Relaxed surfaces of Ca3Mg2Te5 (P63/mmc)

Miller indices refer to the conventional cell with roughly a = 4.4 Å, c = 36.0 Å. A slab's termination, or an adsorbate's site, needn't be the most stable one. Unless it was free, the lattice is the bulk crystal's, which may come from another functional.

A (1 1 -2 20) slab (48 Ca, 32 Mg and 80 Te atoms), relaxed in r2SCAN+rVV10 with the first 80 atoms held:
160
Lattice="7.5423 0 0 0 56.4978 0 0 0 25.0759" pbc="T T F"
Te 0 28.19 10.284
Te 0 56.439 10.284
Ca 6.285 2.832 10.364
Te 2.514 16.965 10.375
Mg 6.285 25.471 10.412
Ca 1.257 31.081 10.364
Te 5.028 45.214 10.375
Mg 1.257 53.72 10.412
Te 5.028 5.734 10.457
Ca 6.285 8.635 10.55
Mg 1.257 14.245 10.502
Ca 3.771 19.858 10.457
Te 5.028 22.751 10.539
Te 2.514 33.983 10.457
Ca 1.257 36.884 10.55
Mg 6.285 42.494 10.502
Ca 3.771 48.107 10.457
Te 2.514 51 10.539
Te 0 11.526 10.63
Te 0 39.775 10.63
Te 3.771 26.512 11.672
Te 3.771 54.761 11.672
Ca 2.514 1.154 11.752
Te 1.257 4.056 11.844
Te 6.285 15.287 11.762
Ca 0 18.18 11.844
Mg 2.514 23.793 11.8
Ca 5.028 29.403 11.752
Te 6.285 32.305 11.844
Te 1.257 43.536 11.762
Ca 0 46.429 11.844
Mg 5.028 52.042 11.8
Ca 2.514 6.957 11.937
Mg 5.028 12.567 11.889
Te 1.257 21.073 11.927
Ca 5.028 35.206 11.937
Mg 2.514 40.816 11.889
Te 6.285 49.322 11.927
Te 3.771 9.848 12.017
Te 3.771 38.097 12.017
Te 2.514 13.609 13.149
Te 0 24.834 13.059
Ca 1.257 27.725 13.139
Te 5.028 41.858 13.149
Te 0 53.083 13.059
Ca 6.285 55.974 13.139
Te 5.028 2.378 13.232
Ca 3.771 16.502 13.232
Mg 6.285 22.115 13.187
Te 2.514 30.627 13.232
Ca 3.771 44.751 13.232
Mg 1.257 50.364 13.187
Ca 6.285 5.279 13.324
Mg 1.257 10.889 13.276
Te 5.028 19.395 13.314
Ca 1.257 33.528 13.324
Mg 6.285 39.138 13.276
Te 2.514 47.644 13.314
Te 0 8.17 13.404
Te 0 36.419 13.404
Te 3.771 23.156 14.446
Te 3.771 51.405 14.446
Te 6.285 11.931 14.536
Ca 5.028 26.047 14.526
Te 1.257 40.18 14.536
Ca 2.514 54.296 14.526
Te 1.257 0.7 14.619
Ca 0 14.824 14.619
Mg 2.514 20.437 14.574
Te 6.285 28.948 14.619
Ca 0 43.073 14.619
Mg 5.028 48.686 14.574
Ca 2.514 3.601 14.711
Mg 5.028 9.211 14.663
Te 1.257 17.717 14.701
Ca 5.028 31.85 14.711
Mg 2.514 37.46 14.663
Te 6.285 45.966 14.701
Te 3.771 6.492 14.791
Te 3.771 34.741 14.791
Te 0.105 3.284 7.481
Te 7.437 31.533 7.481
Te 5.281 9.213 7.6
Te 2.423 20.323 7.572
Te 2.261 37.461 7.6
Te 5.119 48.572 7.572
Te 5.038 26.124 7.693
Te 2.504 54.373 7.693
Ca 6.52 6.253 7.764
Te 0.041 14.975 7.769
Ca 1.022 34.501 7.764
Te 7.501 43.224 7.769
Ca 3.59 23.291 7.883
Ca 3.952 51.54 7.883
Mg 1.459 0.695 8.048
Ca 6.216 12.175 7.963
Mg 6.084 28.944 8.048
Ca 1.326 40.424 7.963
Mg 1.073 17.762 8.138
Mg 6.469 46.011 8.138
Te 3.893 1.62 8.889
Te 3.649 29.869 8.889
Ca 2.468 4.443 9.047
Te 6.17 18.665 8.986
Ca 5.075 32.692 9.047
Te 1.372 46.914 8.986
Te 1.39 7.441 9.063
Ca 2.746 10.231 9.142
Ca 0.068 21.482 9.145
Mg 2.76 27.024 9.12
Te 6.153 35.69 9.063
Ca 4.797 38.48 9.142
Ca 7.474 49.731 9.145
Mg 4.782 55.273 9.12
Te 3.714 13.238 9.224
Mg 5.281 15.823 9.209
Te 1.181 24.466 9.158
Te 3.828 41.487 9.224
Mg 2.261 44.072 9.209
Te 6.361 52.715 9.158
Te 2.59 10.216 15.918
Ca 3.703 13.2 15.931
Mg 6.032 18.86 15.867
Te 0.057 21.444 15.852
Ca 1.025 24.451 15.934
Te 4.952 38.465 15.918
Ca 3.839 41.449 15.931
Mg 1.51 47.109 15.867
Te 7.485 49.693 15.852
Ca 6.517 52.7 15.934
Ca 6.239 1.991 16.029
Mg 1.011 7.658 15.956
Te 2.382 27.241 16.013
Ca 1.303 30.24 16.029
Mg 6.531 35.907 15.956
Te 5.161 55.49 16.013
Te 5.143 16.017 16.09
Te 2.399 44.266 16.09
Te 0.122 4.813 16.187
Te 7.42 33.062 16.187
Mg 2.698 16.92 16.938
Mg 4.845 45.169 16.938
Mg 5.23 5.738 17.028
Mg 2.312 33.987 17.028
Ca 5.097 22.507 17.113
Ca 2.445 50.756 17.113
Ca 0.181 11.392 17.193
Ca 7.361 39.641 17.193
Ca 2.749 0.181 17.312
Te 3.73 19.708 17.307
Ca 4.793 28.43 17.312
Te 3.812 47.956 17.307
Te 6.275 8.558 17.383
Te 1.267 36.807 17.383
Te 1.348 14.359 17.504
Te 6.032 25.47 17.476
Te 6.194 42.608 17.504
Te 1.51 53.719 17.476
Te 3.876 3.15 17.595
Te 3.666 31.398 17.595

A (0001) slab (12 Ca, 8 Mg and 20 Te atoms), relaxed in r2SCAN+rVV10 with the first 30 atoms held:
40
Lattice="4.3545 0 0 0 7.5423 0 0 0 51.0174" pbc="T T F"
Te 0 2.514 12.959
Te 2.177 6.285 12.959
Mg 2.177 1.257 14.594
Mg 0 5.028 14.594
Te 0 0 16.228
Te 2.177 3.771 16.228
Ca 0 2.514 18.131
Ca 2.177 6.285 18.131
Te 2.177 1.257 20.051
Te 0 5.028 20.051
Ca 0 2.514 21.971
Ca 2.177 6.285 21.971
Te 0 0 23.875
Te 2.177 3.771 23.875
Mg 2.177 1.257 25.509
Mg 0 5.028 25.509
Te 0 2.514 27.144
Te 2.177 6.285 27.144
Ca 0 0 29.051
Ca 2.177 3.771 29.051
Te 2.177 1.257 30.957
Te 0 5.028 30.957
Mg 0 2.514 32.592
Mg 2.177 6.285 32.592
Te 0 0 34.226
Te 2.177 3.771 34.226
Ca 2.177 1.257 36.13
Ca 0 5.028 36.13
Te 0 2.514 38.05
Te 2.177 6.285 38.05
Mg 2.177 6.382 8.455
Te 0 4.877 9.009
Te 2.177 1.352 9.151
Ca 0 0.065 11.011
Ca 2.177 3.721 11.087
Ca 0 5.078 39.94
Ca 2.177 1.193 40.007
Te 0 7.45 41.869
Te 2.177 3.923 42.01
Mg 0 2.417 42.568

A (21-30) slab (48 Ca, 32 Mg and 80 Te atoms), relaxed in r2SCAN+rVV10 with the first 94 atoms held:
160
Lattice="11.521 0 0 0 35.9974 0 0 0 29.7486" pbc="T T F"
Te 1.646 1.907 11.786
Ca 1.646 7.079 11.786
Ca 1.646 10.919 11.786
Te 1.646 16.092 11.786
Mg 1.646 21.541 11.786
Te 1.646 26.998 11.786
Mg 1.646 32.455 11.786
Mg 4.115 3.542 12.261
Te 4.115 8.999 12.261
Mg 4.115 14.457 12.261
Te 4.115 19.905 12.261
Ca 4.115 25.078 12.261
Ca 4.115 28.918 12.261
Te 4.115 34.091 12.261
Ca 6.583 0 12.736
Te 6.583 5.176 12.736
Te 6.583 12.823 12.736
Ca 6.583 17.999 12.736
Te 6.583 23.174 12.736
Te 6.583 30.822 12.736
Te 9.052 1.907 13.211
Ca 9.052 7.079 13.211
Ca 9.052 10.919 13.211
Te 9.052 16.092 13.211
Mg 9.052 21.541 13.211
Te 9.052 26.998 13.211
Mg 9.052 32.455 13.211
Mg 0 3.542 13.687
Te 0 8.999 13.687
Mg 0 14.457 13.687
Te 0 19.905 13.687
Ca 0 25.078 13.687
Ca 0 28.918 13.687
Te 0 34.091 13.687
Ca 2.469 0 14.162
Te 2.469 5.176 14.162
Te 2.469 12.823 14.162
Ca 2.469 17.999 14.162
Te 2.469 23.174 14.162
Te 2.469 30.822 14.162
Te 4.938 1.907 14.637
Ca 4.938 7.079 14.637
Ca 4.938 10.919 14.637
Te 4.938 16.092 14.637
Mg 4.938 21.541 14.637
Te 4.938 26.998 14.637
Mg 4.938 32.455 14.637
Mg 7.406 3.542 15.112
Te 7.406 8.999 15.112
Mg 7.406 14.457 15.112
Te 7.406 19.905 15.112
Ca 7.406 25.078 15.112
Ca 7.406 28.918 15.112
Te 7.406 34.091 15.112
Ca 9.875 0 15.587
Te 9.875 5.176 15.587
Te 9.875 12.823 15.587
Ca 9.875 17.999 15.587
Te 9.875 23.174 15.587
Te 9.875 30.822 15.587
Te 0.823 1.907 16.062
Ca 0.823 7.079 16.062
Ca 0.823 10.919 16.062
Te 0.823 16.092 16.062
Mg 0.823 21.541 16.062
Te 0.823 26.998 16.062
Mg 0.823 32.455 16.062
Mg 3.292 3.542 16.537
Te 3.292 8.999 16.537
Mg 3.292 14.457 16.537
Te 3.292 19.905 16.537
Ca 3.292 25.078 16.537
Ca 3.292 28.918 16.537
Te 3.292 34.091 16.537
Ca 5.76 0 17.012
Te 5.76 5.176 17.012
Te 5.76 12.823 17.012
Ca 5.76 17.999 17.012
Te 5.76 23.174 17.012
Te 5.76 30.822 17.012
Te 8.229 1.907 17.487
Ca 8.229 7.079 17.487
Ca 8.229 10.919 17.487
Te 8.229 16.092 17.487
Mg 8.229 21.541 17.487
Te 8.229 26.998 17.487
Mg 8.229 32.455 17.487
Mg 10.698 3.542 17.963
Te 10.698 8.999 17.963
Mg 10.698 14.457 17.963
Te 10.698 19.905 17.963
Ca 10.698 25.078 17.963
Ca 10.698 28.918 17.963
Te 10.698 34.091 17.963
Te 2.903 26.998 7.406
Ca 5.077 24.941 8.229
Ca 5.077 29.055 8.229
Te 7.551 22.998 8.403
Te 7.551 30.998 8.403
Te 10.091 26.998 8.778
Ca 1.029 25.191 9.29
Ca 1.029 28.805 9.29
Te 0.77 19.894 9.378
Mg 9.819 21.429 9.44
Mg 9.819 32.567 9.44
Te 0.77 34.102 9.378
Te 3.359 23.118 9.886
Te 3.359 30.878 9.886
Ca 3.241 0.034 10.078
Ca 3.241 17.965 10.078
Te 5.71 2.071 10.342
Te 5.71 15.927 10.342
Mg 5.967 21.775 10.425
Te 5.913 26.998 10.385
Mg 5.967 32.221 10.425
Ca 8.424 25.1 10.639
Ca 8.424 28.896 10.639
Te 8.165 19.805 10.884
Te 8.165 34.191 10.884
Mg 8.122 3.585 11.205
Mg 8.122 14.414 11.205
Te 10.633 5.251 11.259
Te 10.633 12.748 11.259
Ca 10.753 18.081 11.335
Te 10.835 23.258 11.309
Te 10.835 30.738 11.309
Ca 10.753 35.915 11.335
Ca 1.591 0.082 18.413
Te 1.509 5.259 18.439
Te 1.509 12.739 18.439
Ca 1.591 17.916 18.413
Mg 4.222 21.584 18.543
Te 1.711 23.25 18.49
Te 1.711 30.746 18.49
Mg 4.222 32.413 18.543
Te 4.179 1.806 18.865
Te 4.179 16.192 18.865
Ca 3.92 7.102 19.109
Ca 3.92 10.897 19.109
Mg 6.377 3.776 19.324
Mg 6.377 14.223 19.324
Te 6.43 8.999 19.364
Te 6.634 20.07 19.407
Te 6.634 33.926 19.407
Ca 9.103 18.033 19.67
Ca 9.103 35.964 19.67
Te 8.985 5.119 19.862
Te 8.985 12.879 19.862
Mg 2.525 3.43 20.308
Mg 2.525 14.568 20.308
Te 0.053 1.895 20.371
Te 0.053 16.104 20.371
Ca 11.315 7.192 20.458
Ca 11.315 10.806 20.458
Te 2.253 8.999 20.97
Te 4.793 5 21.345
Te 4.793 12.999 21.345
Ca 7.267 6.942 21.52
Ca 7.267 11.057 21.52
Te 9.441 8.999 22.343

A (10-12) slab (18 Ca, 12 Mg and 30 Te atoms), relaxed in r2SCAN+rVV10 with the first 40 atoms held:
60
Lattice="4.3545 0 0 0 36.779 0 0 0 31.0143" pbc="T T F"
Ca 0 16.069 11.816
Ca 2.177 34.459 11.816
Ca 2.177 23.256 12.038
Mg 0 30.735 12.32
Te 2.177 13.946 12.655
Ca 2.177 27.015 12.825
Te 2.177 2.746 12.878
Te 0 21.135 12.878
Te 0 36.067 13.437
Mg 0 12.087 13.55
Mg 2.177 19.278 13.773
Te 2.177 32.077 13.886
Te 2.177 10.23 14.446
Te 0 28.62 14.446
Ca 0 4.351 14.498
Te 0 17.42 14.668
Te 2.177 24.62 14.892
Mg 2.177 0.631 15.003
Ca 0 8.11 15.286
Ca 2.177 15.296 15.507
Ca 0 33.686 15.507
Ca 0 22.483 15.729
Mg 2.177 29.961 16.011
Te 2.177 5.972 16.122
Te 0 13.172 16.346
Ca 0 26.241 16.516
Te 0 1.972 16.568
Te 2.177 20.362 16.568
Te 2.177 35.294 17.128
Mg 2.177 11.314 17.241
Mg 0 18.505 17.464
Te 0 31.304 17.577
Te 0 9.457 18.137
Te 2.177 27.847 18.137
Ca 2.177 3.578 18.189
Te 2.177 16.647 18.359
Mg 0 36.637 18.694
Ca 2.177 7.336 18.977
Ca 0 14.523 19.198
Ca 2.177 32.912 19.198
Te 2.177 26.188 7.618
Ca 0 24.108 8.404
Ca 0 27.751 9.128
Te 2.177 21.862 9.171
Te 2.177 36.667 9.815
Mg 0 20.139 10.233
Te 2.177 29.652 10.7
Te 2.177 18.162 10.902
Mg 0 1.032 11.184
Te 0 25.41 11.302
Te 0 5.182 19.713
Mg 0 29.56 19.83
Te 2.177 12.43 20.112
Te 2.177 0.94 20.314
Mg 0 10.454 20.781
Te 2.177 30.705 21.199
Te 2.177 8.731 21.843
Ca 0 2.841 21.886
Ca 0 6.485 22.61
Te 2.177 4.405 23.396

A (10-17) slab (48 Ca, 32 Mg and 80 Te atoms), relaxed in r2SCAN+rVV10 with the first 54 atoms held:
160
Lattice="8.709 0 0 2.1773 44.6392 0 0 0 27.383" pbc="T T F"
Te 2.177 16.568 11.443
Te 6.532 16.568 11.443
Mg 4.355 23.199 11.629
Mg 8.709 23.199 11.629
Te 2.177 29.823 11.81
Te 6.532 29.823 11.81
Ca 4.355 36.224 11.828
Ca 8.709 36.224 11.828
Te 4.355 20.395 12.69
Te 8.709 20.395 12.69
Ca 2.177 26.798 12.71
Ca 6.532 26.798 12.71
Te 4.355 33.202 12.73
Te 8.709 33.202 12.73
Ca 4.355 17.373 13.592
Ca 8.709 17.373 13.592
Te 2.177 23.774 13.61
Te 6.532 23.774 13.61
Mg 4.355 30.398 13.791
Mg 8.709 30.398 13.791
Te 2.177 37.029 13.977
Te 6.532 37.029 13.977
Te 4.355 1.083 14.117
Te 8.709 1.083 14.117
Ca 4.355 39.321 14.099
Ca 8.709 39.321 14.099
Ca 2.177 3.364 14.231
Ca 6.532 3.364 14.231
Te 2.177 41.599 14.211
Te 6.532 41.599 14.211
Mg 4.355 43.66 14.163
Mg 8.709 43.66 14.163
Te 4.355 5.645 14.344
Te 8.709 5.645 14.344
Mg 2.177 7.707 14.298
Mg 6.532 7.707 14.298
Te 4.355 9.768 14.25
Te 8.709 9.768 14.25
Ca 2.177 12.046 14.362
Ca 6.532 12.046 14.362
Te 4.355 14.338 14.484
Te 8.709 14.338 14.484
Mg 2.177 20.969 14.67
Mg 6.532 20.969 14.67
Te 4.355 27.593 14.851
Te 8.709 27.593 14.851
Ca 2.177 33.994 14.869
Ca 6.532 33.994 14.869
Te 2.177 18.165 15.732
Te 6.532 18.165 15.732
Ca 4.355 24.568 15.751
Ca 8.709 24.568 15.751
Te 2.177 30.972 15.771
Te 6.532 30.972 15.771
Te 2.266 27.89 7.511
Ca 8.787 21.535 7.781
Te 2.176 41.575 7.865
Te 6.531 41.593 7.862
Te 4.354 1.461 8.034
Te 8.708 1.464 8.034
Te 4.355 5.509 7.958
Te 8.709 5.511 7.958
Te 4.358 14.085 8.103
Te 8.71 14.167 8.097
Ca 4.35 43.748 8.059
Ca 8.712 43.748 8.058
Ca 2.179 7.784 8.211
Ca 6.53 7.784 8.211
Te 4.355 10.075 8.173
Te 8.71 10.09 8.159
Mg 2.178 3.462 8.319
Mg 6.53 3.462 8.318
Ca 2.259 16.404 8.336
Ca 6.457 16.404 8.324
Te 4.358 18.694 8.278
Te 8.723 18.68 8.315
Mg 2.165 12.112 8.465
Mg 6.548 12.112 8.467
Te 4.322 31.953 8.692
Te 8.632 32.092 8.662
Mg 4.375 34.567 8.692
Mg 2.181 25.597 8.88
Ca 2.182 38.76 8.938
Ca 6.517 38.783 8.929
Te 6.415 22.436 9.384
Mg 6.551 25.043 9.427
Te 2.14 22.786 9.528
Ca 8.925 29.263 9.498
Te 2.122 35.744 9.545
Te 6.592 35.789 9.537
Ca 4.194 29.129 9.631
Ca 2.283 19.55 10.449
Mg 2.001 32.551 10.441
Ca 6.456 19.476 10.481
Mg 6.607 32.446 10.517
Te 4.377 26.035 10.613
Te 8.677 26.149 10.556
Mg 4.353 1.286 10.985
Mg 8.709 1.287 10.987
Te 8.706 39.341 10.972
Te 4.35 39.366 10.982
Ca 2.176 41.71 11.02
Ca 6.529 41.713 11.02
Te 2.178 3.339 11.148
Te 6.531 3.338 11.148
Ca 4.355 5.599 11.145
Ca 8.709 5.597 11.145
Mg 4.355 9.902 11.143
Mg 8.71 9.904 11.144
Te 4.352 43.916 11.195
Te 8.709 43.914 11.194
Te 2.176 7.867 11.308
Te 6.534 7.868 11.308
Te 2.172 11.971 11.281
Te 6.539 11.973 11.282
Ca 4.353 14.252 11.322
Ca 8.712 14.27 11.285
Te 4.383 21.628 16.361
Ca 6.636 15.036 16.722
Te 8.771 21.524 16.708
Ca 2.032 15.198 16.788
Mg 2.177 41.453 17.014
Mg 6.533 41.453 17.015
Mg 4.362 5.416 17.147
Mg 8.706 5.413 17.145
Mg 2.44 28.413 17.132
Ca 2.182 37.107 17.097
Ca 6.529 37.106 17.097
Ca 4.354 1.112 17.197
Ca 8.71 1.114 17.198
Mg 6.441 28.307 17.152
Te 4.355 34.77 17.168
Te 8.711 34.751 17.178
Ca 4.347 9.655 17.27
Te 4.355 39.382 17.32
Te 8.709 39.377 17.319
Te 4.354 43.46 17.253
Te 8.709 43.459 17.255
Te 2.174 7.437 17.399
Te 6.542 7.444 17.395
Ca 8.728 9.692 17.351
Mg 4.269 18.62 17.363
Te 2.179 3.402 17.458
Te 6.531 3.399 17.46
Te 6.55 11.892 17.618
Te 2.172 11.956 17.649
Ca 4.363 31.732 17.748
Ca 8.704 31.737 17.701
Te 6.496 25.237 17.992
Te 2.298 24.878 18.148
Ca 6.478 22.195 18.474
Ca 2.451 21.795 18.579
Te 4.365 16.031 18.742
Mg 8.836 26.285 18.837
Mg 6.733 17.704 18.863
Te 8.811 28.929 18.868
Te 8.649 15.873 18.957
Te 4.433 28.992 18.968
Ca 4.398 13.127 19.222
Te 4.994 19.877 19.845
